Relaxed structures from a DFT study of these cases:
- tricarbonyl(trimethylenemethane)ruthenium adsorbed on a full inhibitor layer of trimethoxy(propyl)silane (bound by Si(nPr)(OMe)3 + H* → SiC5H13O2* + CH4O; 1.8 per nm²) on TiN(111), with a full layer of O in the places of the next N, and H on one O in three
- the reaction O-H* + Ru(tmm)(CO)3 → O-Ru(CO)3(tmm·H)* (Ru(tmm)(CO)3 = tricarbonyl(trimethylenemethane)ruthenium) at a full inhibitor layer of trimethoxy(propyl)silane (bound by Si(nPr)(OMe)3 + H* → SiC5H13O2* + CH4O; 1.8 per nm²) on TiN(111), with a full layer of O in the places of the next N, and H on one O in three
- the reaction [C5H13O2Si]* + Ru(tmm)(CO)3 → [C5H13O2Si]Ru(tmm)(CO)2* + CO (Ru(tmm)(CO)3 = tricarbonyl(trimethylenemethane)ruthenium) at a full inhibitor layer of trimethoxy(propyl)silane (bound by Si(nPr)(OMe)3 + H* → SiC5H13O2* + CH4O; 1.8 per nm²) on TiN(111), with a full layer of O in the places of the next N, and H on one O in three
- the reaction Ru(tmm)(CO)3 → Ru(tmm)(CO)2* + CO (Ru(tmm)(CO)3 = tricarbonyl(trimethylenemethane)ruthenium) at a full inhibitor layer of trimethoxy(propyl)silane (bound by Si(nPr)(OMe)3 + H* → SiC5H13O2* + CH4O; 1.8 per nm²) on TiN(111), with a full layer of O in the places of the next N, and H on one O in three
- tricarbonyl(trimethylenemethane)ruthenium adsorbed on a full inhibitor layer of trimethoxy(propyl)silane (bound by Si(nPr)(OMe)3 + H* → SiC5H13O2* + CH4O; 1.8 per nm²), less one molecule per cell, on TiN(111), with a full layer of O in the places of the next N, and H on one O in three
- the reaction O-H* + Ru(tmm)(CO)3 → O-Ru(CO)3(tmm·H)* (Ru(tmm)(CO)3 = tricarbonyl(trimethylenemethane)ruthenium) at a full inhibitor layer of trimethoxy(propyl)silane (bound by Si(nPr)(OMe)3 + H* → SiC5H13O2* + CH4O; 1.8 per nm²), less one molecule per cell, on TiN(111), with a full layer of O in the places of the next N, and H on one O in three
- the reaction [C5H13O2Si]* + Ru(tmm)(CO)3 → [C5H13O2Si]Ru(tmm)(CO)2* + CO (Ru(tmm)(CO)3 = tricarbonyl(trimethylenemethane)ruthenium) at a full inhibitor layer of trimethoxy(propyl)silane (bound by Si(nPr)(OMe)3 + H* → SiC5H13O2* + CH4O; 1.8 per nm²), less one molecule per cell, on TiN(111), with a full layer of O in the places of the next N, and H on one O in three
- the reaction Ru(tmm)(CO)3 → Ru(tmm)(CO)2* + CO (Ru(tmm)(CO)3 = tricarbonyl(trimethylenemethane)ruthenium) at a full inhibitor layer of trimethoxy(propyl)silane (bound by Si(nPr)(OMe)3 + H* → SiC5H13O2* + CH4O; 1.8 per nm²), less one molecule per cell, on TiN(111), with a full layer of O in the places of the next N, and H on one O in three

They can include metastable forms and reference structures, such as a clean host or a free molecule. Learned potentials proposed many of the starting structures, and made any amorphous part.

A slab (C22H49N63O51RuSi3Ti84), relaxed in r2SCAN+rVV10 with the first 84 atoms held:
273
Lattice="13.6884 0 0 -6.8442 11.8545 0 0 0 30" pbc="T T F"
O 4.563 0 6
O 1.629 0.565 6
O 12.385 1.129 6
O 9.452 1.694 6
O 6.518 2.258 6
O 3.585 2.823 6
O 0.652 3.387 6
O -2.281 3.952 6
O 8.474 4.516 6
O 5.541 5.081 6
O 2.607 5.645 6
O -0.326 6.21 6
O -3.259 6.774 6
O 7.496 7.339 6
O 4.563 7.903 6
O 1.63 8.467 6
O -1.304 9.032 6
O -4.237 9.597 6
O 6.518 10.161 6
O 3.585 10.726 6
O 0.652 11.29 6
Ti 9.126 0 6.95
Ti 6.192 0.565 6.95
Ti 3.259 1.129 6.95
Ti 0.326 1.694 6.95
Ti 11.081 2.258 6.95
Ti 8.148 2.823 6.95
Ti 5.215 3.387 6.95
Ti 2.281 3.952 6.95
Ti -0.652 4.516 6.95
Ti 10.103 5.081 6.95
Ti 7.17 5.645 6.95
Ti 4.237 6.21 6.95
Ti 1.304 6.774 6.95
Ti -1.63 7.339 6.95
Ti -4.563 7.903 6.95
Ti 6.192 8.467 6.95
Ti 3.259 9.032 6.95
Ti 0.326 9.597 6.95
Ti -2.607 10.161 6.95
Ti -5.541 10.726 6.95
Ti 5.215 11.29 6.95
N 0 0 8.169
N 10.755 0.565 8.169
N 7.822 1.129 8.169
N 4.889 1.694 8.169
N 1.956 2.258 8.169
N -0.978 2.823 8.169
N 9.777 3.387 8.169
N 6.844 3.952 8.169
N 3.911 4.516 8.169
N 0.978 5.081 8.169
N -1.956 5.645 8.169
N 8.8 6.21 8.169
N 5.866 6.774 8.169
N 2.933 7.339 8.169
N 0 7.903 8.169
N -2.933 8.467 8.169
N 7.822 9.032 8.169
N 4.889 9.597 8.169
N 1.956 10.161 8.169
N -0.978 10.726 8.169
N -3.911 11.29 8.169
Ti 4.563 0 9.389
Ti 1.629 0.565 9.389
Ti 12.385 1.129 9.389
Ti 9.452 1.694 9.389
Ti 6.518 2.258 9.389
Ti 3.585 2.823 9.389
Ti 0.652 3.387 9.389
Ti -2.281 3.952 9.389
Ti 8.474 4.516 9.389
Ti 5.541 5.081 9.389
Ti 2.607 5.645 9.389
Ti -0.326 6.21 9.389
Ti -3.259 6.774 9.389
Ti 7.496 7.339 9.389
Ti 4.563 7.903 9.389
Ti 1.63 8.467 9.389
Ti -1.304 9.032 9.389
Ti -4.237 9.597 9.389
Ti 6.518 10.161 9.389
Ti 3.585 10.726 9.389
Ti 0.652 11.29 9.389
N 6.2 0.566 10.61
N 3.266 1.125 10.615
N 0.321 1.697 10.614
N 11.083 2.255 10.614
N 8.149 2.822 10.616
N 5.216 3.392 10.612
N 2.284 3.946 10.613
N -0.648 4.518 10.609
N 10.108 5.078 10.616
N 7.173 5.649 10.612
N 4.241 6.208 10.615
N 1.309 6.777 10.618
N -1.627 7.338 10.613
N 9.123 7.896 10.612
N 6.194 8.469 10.611
N 3.268 9.029 10.615
N 0.328 9.596 10.607
N -2.605 10.157 10.607
N -5.539 10.728 10.619
N 5.215 11.29 10.613
N 2.283 11.848 10.61
Ti 0.001 0.001 11.835
Ti 10.744 0.572 11.84
Ti 7.843 1.122 11.835
Ti 4.907 1.691 11.83
Ti 1.955 2.239 11.825
Ti -0.987 2.837 11.844
Ti 9.779 3.386 11.834
Ti 6.857 3.956 11.835
Ti 0.993 5.082 11.827
Ti -1.947 5.64 11.848
Ti 5.876 6.785 11.848
Ti 2.942 7.338 11.834
Ti 0.006 7.906 11.832
Ti -2.939 8.469 11.839
Ti 7.834 9.024 11.822
Ti 1.956 10.142 11.835
Ti -0.971 10.731 11.833
Ti -3.903 11.279 11.849
Ti 3.904 4.521 11.859
Ti 8.804 6.2 11.858
Ti 4.904 9.592 11.86
N 4.554 0.002 13.062
N 1.63 0.575 13.066
N 12.398 1.115 13.068
N 9.458 1.698 13.074
N 6.514 2.255 13.06
N 3.59 2.829 13.062
N 0.657 3.384 13.07
N -2.272 3.942 13.066
N 8.477 4.528 13.07
N 5.537 5.068 13.058
N 2.615 5.64 13.065
N -0.33 6.2 13.062
N -3.262 6.768 13.053
N 7.494 7.345 13.079
N 4.551 7.895 13.076
N 1.637 8.461 13.069
N -1.285 9.012 13.057
N -4.234 9.608 13.056
N 6.514 10.153 13.066
N 3.604 10.723 13.057
N 0.658 11.308 13.06
Ti 11.123 2.212 14.243
Ti 8.116 2.854 14.183
Ti 10.165 5.071 14.212
Ti 1.299 6.719 14.183
Ti -4.524 7.941 14.194
Ti 0.346 9.662 14.237
Ti -2.546 10.117 14.225
Ti -5.581 10.757 14.188
Ti 2.328 11.807 14.239
Ti 6.122 0.532 14.265
Ti 3.28 1.206 14.254
Ti 0.334 1.691 14.321
Ti 5.213 3.396 14.326
Ti 2.266 3.956 14.296
Ti -0.646 4.512 14.308
Ti 7.1 5.621 14.253
Ti 4.275 6.181 14.258
Ti -1.709 7.319 14.27
Ti 6.137 8.437 14.26
Ti 3.269 9.082 14.262
Ti 5.212 11.291 14.331
O 10.758 0.558 15.274
O 7.825 1.12 15.348
O 4.908 1.702 15.26
O 1.958 2.249 15.273
O -0.969 2.821 15.258
O 6.855 3.938 15.261
O 3.912 4.503 15.252
O 0.979 5.085 15.275
O -1.943 5.645 15.284
O 8.809 6.211 15.337
O 5.879 6.77 15.288
O -0.014 7.913 15.325
O -2.938 8.478 15.261
O 4.902 9.598 15.264
O 1.951 10.145 15.258
O -0.966 10.715 15.25
O -3.884 11.284 15.329
O -6.834 11.849 15.275
O 9.759 3.379 15.506
O 2.89 7.33 15.527
O 7.849 9.047 15.491
H 8.042 1.284 16.295
H 8.827 6.301 16.309
H 0.26 7.816 16.274
H -3.973 11.065 16.281
Si 9.694 3.422 17.164
Si 2.772 7.31 17.198
Si 8 9.052 17.152
H -1.715 4.175 17.25
H 2.355 4.296 17.295
H 4.557 5.718 17.316
H 3.529 10.627 17.319
H 5.797 8.177 17.384
H 1.794 0.598 17.456
H 12.135 1.613 17.483
H 6.944 5.522 17.499
H -2.894 6.973 17.492
O 1.143 7.376 17.538
O 8.896 2.023 17.555
H 4.542 3.195 17.564
O 8.898 7.756 17.576
O -4.838 10.397 17.595
O 8.823 4.689 17.712
H 0.299 5.486 17.747
H 1.923 10.096 17.834
O -2.141 11.821 17.816
H 0.444 2.952 17.906
C 11.362 3.589 17.944
H 6.938 3.796 17.87
O 3.412 8.639 17.852
H 5.801 9.832 17.865
C 3.684 5.882 17.959
H -2.975 8.658 18.046
C 6.366 8.901 17.974
C 2.994 9.979 18.017
H -6.502 11.608 17.996
C 7.444 4.741 18.075
C -3.467 7.684 18.092
C -5.415 11.625 18.068
C 2.96 4.544 18.169
C 12.113 2.308 18.328
C 0.337 6.445 18.264
H -0.671 6.859 18.319
C 3.923 3.397 18.441
H 3.376 2.479 18.677
C -0.152 2.633 18.765
H 11.232 4.217 18.835
H 7.651 1.16 18.937
C 8.635 1.63 18.899
H 4.082 6.245 18.915
C -1.979 11.736 18.942
H 2.266 4.634 19.009
H 3.225 10.277 19.045
H 11.583 1.8 19.141
H 7.374 4.977 19.139
H -3.512 7.333 19.126
H -5.116 11.771 19.106
H 9.387 0.909 19.226
H 0.344 1.778 19.228
H 4.579 3.628 19.286
H 0.723 6.312 19.277
C 6.408 8.446 19.438
H -0.148 3.445 19.499
H 6.855 7.448 19.486
H 8.637 2.488 19.579
H 0.512 10.058 19.744
H 5.378 8.342 19.792
H -1.591 8.834 19.96
H -5.463 9.462 20.079
H 6.752 10.392 20.348
C 7.172 9.383 20.366
C 0.316 10.519 20.705
Ru -1.673 11.551 20.829
C -1.755 9.31 20.918
C 5.825 1.466 21.121
H 1.133 11.083 21.138
O 6.261 2.505 21.324
C 3.375 0.045 21.378
H 7.139 9.03 21.399
H -2.574 8.924 21.511
C -0.638 9.909 21.578
O 2.305 0.229 21.741
C -0.954 10.658 22.754
H -0.169 11.229 23.235
H -1.75 10.307 23.398

A slab (C22H49N63O51RuSi3Ti84), relaxed in r2SCAN+rVV10 with the first 84 atoms held:
273
Lattice="13.6884 0 0 -6.8442 11.8545 0 0 0 30" pbc="T T F"
O 4.563 0 6
O 1.629 0.565 6
O 12.385 1.129 6
O 9.452 1.694 6
O 6.518 2.258 6
O 3.585 2.823 6
O 0.652 3.387 6
O -2.281 3.952 6
O 8.474 4.516 6
O 5.541 5.081 6
O 2.607 5.645 6
O -0.326 6.21 6
O -3.259 6.774 6
O 7.496 7.339 6
O 4.563 7.903 6
O 1.63 8.467 6
O -1.304 9.032 6
O -4.237 9.597 6
O 6.518 10.161 6
O 3.585 10.726 6
O 0.652 11.29 6
Ti 9.126 0 6.95
Ti 6.192 0.565 6.95
Ti 3.259 1.129 6.95
Ti 0.326 1.694 6.95
Ti 11.081 2.258 6.95
Ti 8.148 2.823 6.95
Ti 5.215 3.387 6.95
Ti 2.281 3.952 6.95
Ti -0.652 4.516 6.95
Ti 10.103 5.081 6.95
Ti 7.17 5.645 6.95
Ti 4.237 6.21 6.95
Ti 1.304 6.774 6.95
Ti -1.63 7.339 6.95
Ti -4.563 7.903 6.95
Ti 6.192 8.467 6.95
Ti 3.259 9.032 6.95
Ti 0.326 9.597 6.95
Ti -2.607 10.161 6.95
Ti -5.541 10.726 6.95
Ti 5.215 11.29 6.95
N 0 0 8.169
N 10.755 0.565 8.169
N 7.822 1.129 8.169
N 4.889 1.694 8.169
N 1.956 2.258 8.169
N -0.978 2.823 8.169
N 9.777 3.387 8.169
N 6.844 3.952 8.169
N 3.911 4.516 8.169
N 0.978 5.081 8.169
N -1.956 5.645 8.169
N 8.8 6.21 8.169
N 5.866 6.774 8.169
N 2.933 7.339 8.169
N 0 7.903 8.169
N -2.933 8.467 8.169
N 7.822 9.032 8.169
N 4.889 9.597 8.169
N 1.956 10.161 8.169
N -0.978 10.726 8.169
N -3.911 11.29 8.169
Ti 4.563 0 9.389
Ti 1.629 0.565 9.389
Ti 12.385 1.129 9.389
Ti 9.452 1.694 9.389
Ti 6.518 2.258 9.389
Ti 3.585 2.823 9.389
Ti 0.652 3.387 9.389
Ti -2.281 3.952 9.389
Ti 8.474 4.516 9.389
Ti 5.541 5.081 9.389
Ti 2.607 5.645 9.389
Ti -0.326 6.21 9.389
Ti -3.259 6.774 9.389
Ti 7.496 7.339 9.389
Ti 4.563 7.903 9.389
Ti 1.63 8.467 9.389
Ti -1.304 9.032 9.389
Ti -4.237 9.597 9.389
Ti 6.518 10.161 9.389
Ti 3.585 10.726 9.389
Ti 0.652 11.29 9.389
N 6.2 0.565 10.611
N 3.267 1.124 10.616
N 0.322 1.696 10.614
N 11.083 2.254 10.613
N 8.147 2.821 10.616
N 5.215 3.391 10.613
N 2.285 3.945 10.613
N -0.648 4.518 10.608
N 10.108 5.078 10.615
N 7.173 5.649 10.612
N 4.24 6.208 10.615
N 1.309 6.778 10.618
N -1.626 7.339 10.613
N 9.124 7.897 10.612
N 6.194 8.469 10.612
N 3.268 9.031 10.615
N 0.327 9.597 10.609
N -2.604 10.158 10.609
N -5.539 10.728 10.618
N 5.215 11.29 10.613
N 2.282 11.848 10.611
Ti 0.001 -0.001 11.836
Ti 10.744 0.572 11.841
Ti 7.842 1.123 11.838
Ti 4.906 1.689 11.833
Ti 1.957 2.238 11.823
Ti -0.987 2.836 11.84
Ti 9.778 3.385 11.831
Ti 6.856 3.954 11.836
Ti 0.994 5.082 11.824
Ti -1.947 5.64 11.844
Ti 5.876 6.785 11.848
Ti 2.941 7.339 11.833
Ti 0.007 7.908 11.834
Ti -2.938 8.47 11.84
Ti 7.834 9.025 11.822
Ti 1.954 10.141 11.839
Ti -0.971 10.732 11.838
Ti 3.905 4.52 11.86
Ti 8.803 6.201 11.857
Ti 4.905 9.592 11.86
Ti -3.903 11.28 11.85
N -3.263 6.769 13.05
N 4.554 0.001 13.066
N 1.631 0.574 13.067
N 12.399 1.114 13.067
N 9.457 1.699 13.074
N 6.513 2.254 13.064
N 3.59 2.828 13.064
N 0.658 3.384 13.068
N -2.27 3.941 13.062
N 8.476 4.527 13.068
N 5.537 5.067 13.059
N 2.615 5.639 13.064
N -0.329 6.199 13.06
N 7.494 7.345 13.078
N 4.551 7.895 13.076
N 1.636 8.462 13.072
N -1.283 9.013 13.06
N -4.233 9.608 13.057
N 6.513 10.153 13.067
N 3.604 10.725 13.058
N 0.658 11.306 13.065
Ti 11.123 2.213 14.239
Ti 8.117 2.854 14.184
Ti 10.164 5.073 14.201
Ti 1.298 6.721 14.18
Ti -4.526 7.941 14.195
Ti 0.345 9.66 14.249
Ti -2.545 10.119 14.23
Ti -5.58 10.753 14.188
Ti 2.328 11.809 14.241
Ti 6.124 0.532 14.269
Ti 3.282 1.205 14.256
Ti 0.333 1.689 14.319
Ti 5.216 3.394 14.328
Ti 2.268 3.954 14.3
Ti -0.645 4.512 14.312
Ti 7.098 5.622 14.252
Ti 4.277 6.18 14.256
Ti -1.709 7.319 14.268
Ti 6.14 8.439 14.26
Ti 3.268 9.084 14.26
Ti 5.212 11.291 14.335
O 10.759 0.56 15.274
O 4.907 1.699 15.272
O 1.957 2.249 15.272
O -0.969 2.823 15.253
O 6.856 3.94 15.262
O 3.909 4.503 15.251
O 0.977 5.081 15.26
O -1.946 5.644 15.274
O 8.81 6.21 15.332
O 5.879 6.769 15.285
O -0.019 7.901 15.33
O -2.938 8.477 15.257
O 4.901 9.599 15.265
O 1.953 10.148 15.261
O -0.969 10.717 15.263
O -3.886 11.284 15.341
O -6.835 11.851 15.273
O 7.831 1.125 15.361
O 9.766 3.388 15.495
O 2.897 7.346 15.527
O 7.855 9.045 15.497
H 8.047 1.281 16.306
H 8.833 6.245 16.307
H 0.229 7.741 16.278
H -4.011 11.055 16.289
Si 9.712 3.461 17.151
Si 2.812 7.345 17.192
Si 8.009 9.033 17.161
H -1.704 4.256 17.261
H 2.241 4.47 17.277
H 4.561 5.68 17.301
H 1.67 0.598 17.424
H 5.864 8.054 17.367
H 3.436 10.667 17.355
H 12.16 1.685 17.454
H 6.934 5.554 17.539
H -2.893 6.899 17.479
O 1.175 7.305 17.493
O 8.94 2.059 17.578
H 4.362 3.205 17.565
O 8.935 7.767 17.593
O -4.871 10.41 17.608
O 8.82 4.727 17.669
H 5.751 9.721 17.786
H 0.444 3.073 17.891
C 11.373 3.65 17.938
H 6.943 3.817 17.855
H -2.875 8.62 17.898
O 3.4 8.675 17.898
H 1.847 10.067 17.858
C 3.712 5.915 17.95
C -3.405 7.679 18.045
C 6.365 8.831 17.954
C 2.922 9.999 18.049
H -6.585 11.561 17.998
C 7.451 4.757 18.077
C -5.499 11.625 18.058
H 5.895 0.56 18.243
C 2.865 4.65 18.154
H 4.128 0.093 18.267
C 12.134 2.37 18.306
C 3.716 3.417 18.421
H 3.09 2.537 18.589
C 5.097 0.025 18.743
C -0.134 2.705 18.742
H -2.459 4.262 18.837
C 0.628 7.229 18.807
H 4.14 6.246 18.904
H 0.097 6.281 18.918
H -0.069 8.059 18.948
C 8.754 1.749 18.957
H 2.174 4.805 18.99
H 7.695 1.573 19.14
H 11.61 1.848 19.114
H 7.41 4.959 19.149
H -3.409 7.414 19.106
H 3.13 10.309 19.079
H -5.197 11.808 19.09
H 9.326 0.853 19.206
H 0.382 1.843 19.165
H 4.348 3.556 19.304
C 6.362 8.429 19.432
H -0.137 3.484 19.51
C -1.439 10.721 19.518
H 9.078 2.568 19.606
H 1.41 7.295 19.568
H 6.912 7.49 19.552
H 5.327 8.224 19.723
H -3.519 10.191 19.786
H 0.641 11.272 19.807
H 8.003 9.659 20.159
C -2.54 10.166 20.245
H 6.422 10.432 20.272
C -0.21 10.774 20.251
C 6.946 9.477 20.37
H -2.354 9.351 20.934
H 0.019 9.971 20.941
Ru 5.021 0.294 20.987
C 3.303 1.122 21.125
C 6.001 1.93 21.142
O 2.263 1.591 21.219
O 6.574 2.916 21.248
H 6.871 9.162 21.413
C -1.687 11.653 22.828
O -1.596 11.312 23.916

A slab (C15H43N63O48Si3Ti84), relaxed in r2SCAN+rVV10 with the first 84 atoms held:
256
Lattice="13.6884 0 0 -6.8442 11.8545 0 0 0 30" pbc="T T F"
O 4.563 0 6
O 1.629 0.565 6
O 12.385 1.129 6
O 9.452 1.694 6
O 6.518 2.258 6
O 3.585 2.823 6
O 0.652 3.387 6
O -2.281 3.952 6
O 8.474 4.516 6
O 5.541 5.081 6
O 2.607 5.645 6
O -0.326 6.21 6
O -3.259 6.774 6
O 7.496 7.339 6
O 4.563 7.903 6
O 1.63 8.467 6
O -1.304 9.032 6
O -4.237 9.597 6
O 6.518 10.161 6
O 3.585 10.726 6
O 0.652 11.29 6
Ti 9.126 0 6.95
Ti 6.192 0.565 6.95
Ti 3.259 1.129 6.95
Ti 0.326 1.694 6.95
Ti 11.081 2.258 6.95
Ti 8.148 2.823 6.95
Ti 5.215 3.387 6.95
Ti 2.281 3.952 6.95
Ti -0.652 4.516 6.95
Ti 10.103 5.081 6.95
Ti 7.17 5.645 6.95
Ti 4.237 6.21 6.95
Ti 1.304 6.774 6.95
Ti -1.63 7.339 6.95
Ti -4.563 7.903 6.95
Ti 6.192 8.467 6.95
Ti 3.259 9.032 6.95
Ti 0.326 9.597 6.95
Ti -2.607 10.161 6.95
Ti -5.541 10.726 6.95
Ti 5.215 11.29 6.95
N 0 0 8.169
N 10.755 0.565 8.169
N 7.822 1.129 8.169
N 4.889 1.694 8.169
N 1.956 2.258 8.169
N -0.978 2.823 8.169
N 9.777 3.387 8.169
N 6.844 3.952 8.169
N 3.911 4.516 8.169
N 0.978 5.081 8.169
N -1.956 5.645 8.169
N 8.8 6.21 8.169
N 5.866 6.774 8.169
N 2.933 7.339 8.169
N 0 7.903 8.169
N -2.933 8.467 8.169
N 7.822 9.032 8.169
N 4.889 9.597 8.169
N 1.956 10.161 8.169
N -0.978 10.726 8.169
N -3.911 11.29 8.169
Ti 4.563 0 9.389
Ti 1.629 0.565 9.389
Ti 12.385 1.129 9.389
Ti 9.452 1.694 9.389
Ti 6.518 2.258 9.389
Ti 3.585 2.823 9.389
Ti 0.652 3.387 9.389
Ti -2.281 3.952 9.389
Ti 8.474 4.516 9.389
Ti 5.541 5.081 9.389
Ti 2.607 5.645 9.389
Ti -0.326 6.21 9.389
Ti -3.259 6.774 9.389
Ti 7.496 7.339 9.389
Ti 4.563 7.903 9.389
Ti 1.63 8.467 9.389
Ti -1.304 9.032 9.389
Ti -4.237 9.597 9.389
Ti 6.518 10.161 9.389
Ti 3.585 10.726 9.389
Ti 0.652 11.29 9.389
N 6.2 0.565 10.61
N 3.266 1.125 10.614
N 0.32 1.698 10.614
N 11.082 2.255 10.614
N 8.148 2.822 10.616
N 5.216 3.392 10.612
N 2.284 3.945 10.612
N -0.648 4.518 10.609
N 10.108 5.078 10.616
N 7.173 5.649 10.611
N 4.24 6.208 10.614
N 1.309 6.777 10.618
N -1.626 7.337 10.613
N 9.124 7.896 10.611
N 6.194 8.47 10.611
N 3.268 9.03 10.615
N 0.327 9.596 10.607
N -2.605 10.157 10.607
N -5.54 10.729 10.618
N 5.214 11.29 10.613
N 2.283 11.847 10.611
Ti 0.001 0.001 11.836
Ti 10.744 0.572 11.842
Ti 7.844 1.122 11.836
Ti 4.907 1.69 11.829
Ti 1.955 2.238 11.822
Ti -0.989 2.837 11.844
Ti 9.777 3.386 11.835
Ti 6.858 3.957 11.836
Ti 0.993 5.081 11.824
Ti -1.947 5.638 11.846
Ti 5.875 6.786 11.847
Ti 2.941 7.339 11.833
Ti 0.007 7.906 11.832
Ti -2.938 8.469 11.838
Ti 7.834 9.025 11.82
Ti 1.954 10.14 11.837
Ti -0.97 10.73 11.834
Ti -3.903 11.28 11.848
Ti 3.905 4.521 11.858
Ti 8.804 6.2 11.857
Ti 4.905 9.592 11.859
N 4.555 0.002 13.061
N 1.63 0.575 13.065
N 12.397 1.115 13.069
N 9.457 1.698 13.075
N 6.514 2.255 13.06
N 3.59 2.828 13.061
N 0.657 3.384 13.069
N -2.272 3.942 13.068
N 8.477 4.529 13.072
N 5.538 5.068 13.059
N 2.615 5.639 13.063
N -0.329 6.199 13.061
N -3.262 6.767 13.051
N 7.494 7.346 13.077
N 4.551 7.895 13.074
N 1.636 8.461 13.071
N -1.283 9.011 13.059
N -4.233 9.61 13.053
N 6.514 10.154 13.067
N 3.604 10.724 13.058
N 0.657 11.305 13.062
Ti 11.12 2.213 14.245
Ti 8.118 2.854 14.184
Ti 10.162 5.072 14.214
Ti 1.298 6.72 14.18
Ti -4.525 7.943 14.186
Ti 0.346 9.658 14.245
Ti -2.546 10.117 14.222
Ti -5.579 10.757 14.187
Ti 2.327 11.807 14.24
Ti 6.124 0.53 14.264
Ti 3.28 1.205 14.252
Ti 0.332 1.691 14.317
Ti 5.214 3.396 14.328
Ti 2.265 3.954 14.298
Ti -0.648 4.51 14.315
Ti 7.102 5.623 14.255
Ti 4.277 6.181 14.254
Ti -1.71 7.318 14.271
Ti 6.138 8.438 14.258
Ti 3.268 9.083 14.258
Ti 5.212 11.292 14.337
O 3.91 4.501 15.25
O 10.758 0.557 15.275
O 4.907 1.7 15.262
O 1.958 2.249 15.269
O -0.969 2.822 15.258
O 6.854 3.938 15.26
O 0.979 5.081 15.261
O -1.944 5.645 15.282
O 8.809 6.22 15.338
O 5.878 6.772 15.287
O -0.017 7.901 15.33
O -2.938 8.477 15.258
O 4.902 9.598 15.265
O 1.952 10.145 15.26
O -0.969 10.716 15.255
O -3.883 11.285 15.332
O -6.833 11.849 15.275
O 7.826 1.122 15.351
O 9.751 3.379 15.51
O 2.9 7.341 15.529
O 7.858 9.047 15.492
H 8.028 1.278 16.301
H 8.84 6.369 16.304
H 0.232 7.741 16.278
H -3.987 11.06 16.282
Si 9.673 3.436 17.168
Si 2.817 7.321 17.193
Si 8.024 9.049 17.151
H -1.728 4.196 17.281
H 2.232 4.426 17.276
H 4.547 5.636 17.303
H 3.502 10.606 17.305
H 1.672 0.581 17.4
H 5.849 8.131 17.371
H 12.124 1.638 17.471
H 6.957 5.604 17.498
H -2.84 6.994 17.525
O 1.18 7.301 17.495
O 8.883 2.038 17.581
H 4.333 3.152 17.596
O 8.94 7.76 17.563
O -4.822 10.4 17.598
O 8.803 4.702 17.711
H 6.886 3.864 17.777
H 5.801 9.789 17.838
O 3.426 8.632 17.917
H 1.916 10.07 17.88
H 0.404 3.007 17.987
C 11.337 3.601 17.957
C 7.418 4.778 18.043
C 3.697 5.876 17.95
C 6.388 8.875 17.966
C 2.994 9.976 18.038
C -3.432 7.7 18.111
H -2.949 8.677 18.077
C -5.401 11.62 18.089
C 2.846 4.615 18.159
H -6.485 11.539 18.173
C 12.078 2.312 18.331
C 3.693 3.384 18.451
H 3.066 2.509 18.641
C -0.202 2.631 18.815
C 0.633 7.195 18.805
C 8.55 1.763 18.942
H 11.201 4.216 18.856
H 4.126 6.207 18.904
H 0.073 6.26 18.883
H 2.145 4.781 18.984
H -0.038 8.038 18.98
H 3.247 10.313 19.048
H 7.467 1.817 19.073
H 11.522 1.783 19.115
H 7.329 4.964 19.117
H -3.5 7.349 19.143
H -4.97 11.831 19.069
H 8.899 0.759 19.192
H 0.299 1.758 19.238
H 4.329 3.543 19.328
C 6.413 8.429 19.432
H 6.917 7.459 19.502
H 9.022 2.481 19.621
H -0.224 3.402 19.591
H 1.418 7.207 19.566
H 5.379 8.268 19.753
H 8.144 9.554 20.123
H 6.608 10.397 20.332
C 7.089 9.416 20.376
H 7.041 9.069 21.41
